Relaxed surfaces of CsBiSeMgZn (C2221)

Miller indices refer to the conventional cell with roughly a = 6.3 Å, b = 15.9 Å, c = 6.3 Å. A slab's termination, or an adsorbate's site, needn't be the most stable one. Unless it was free, the lattice is the bulk crystal's, which may come from another functional.

A (010) slab (4 Bi, 4 Cs, 4 Mg, 4 Se and 4 Zn atoms), relaxed in r2SCAN:
20
Lattice="6.3008 0 0 0 6.3451 0 0 0 32.3158" pbc="T T F"
Cs 4.726 0 8.645
Bi 4.726 3.173 10.365
Se 1.575 0 10.776
Zn 0.009 1.724 12.148
Zn 3.142 4.621 12.148
Mg 3.137 1.558 12.155
Mg 0.013 4.787 12.155
Se 4.726 0 13.512
Bi 1.575 3.173 13.951
Cs 1.575 0 16.113
Cs 4.726 3.173 16.203
Bi 4.726 0 18.365
Se 1.575 3.173 18.803
Zn 3.159 1.448 20.168
Mg 6.287 1.614 20.161
Mg 3.164 4.731 20.161
Zn 6.292 4.897 20.168
Se 4.726 3.173 21.54
Bi 1.575 0 21.951
Cs 1.575 3.173 23.671

A (131) slab (6 Bi, 6 Cs, 6 Mg, 6 Se and 6 Zn atoms), relaxed in r2SCAN with the first 10 atoms held:
30
Lattice="8.942 0 0 2.1886 10.4437 0 0 0 25.0459" pbc="T T F"
Mg 7.813 4.006 11.617
Mg 3.412 3.962 11.671
Bi 7.863 1.184 12.214
Se 3.392 1.489 12.47
Se 5.612 5.044 12.532
Cs 3.361 8.517 12.525
Cs 7.832 8.459 12.476
Bi 1.141 5.349 12.787
Zn 1.064 2.608 13.287
Zn 5.721 2.489 13.429
Mg 3.293 6.904 8.441
Mg 7.864 6.862 8.594
Bi 3.386 4.104 8.697
Se 7.863 4.368 9.047
Cs 1.116 1.033 9.098
Cs 5.667 1.076 9.121
Se 10.051 7.896 9.246
Bi 5.586 8.29 9.187
Zn 5.454 5.564 9.921
Zn 1.245 5.308 10.015
Mg 3.426 1.088 15.04
Mg 7.878 1.128 15.083
Se 1.19 2.137 15.882
Cs 3.353 5.495 15.901
Cs 7.983 5.557 16.034
Bi 5.652 8.666 15.963
Se 10.101 9.087 15.972
Bi 5.639 2.491 16.245
Zn 3.405 10.037 16.305
Zn 7.823 10.203 16.387
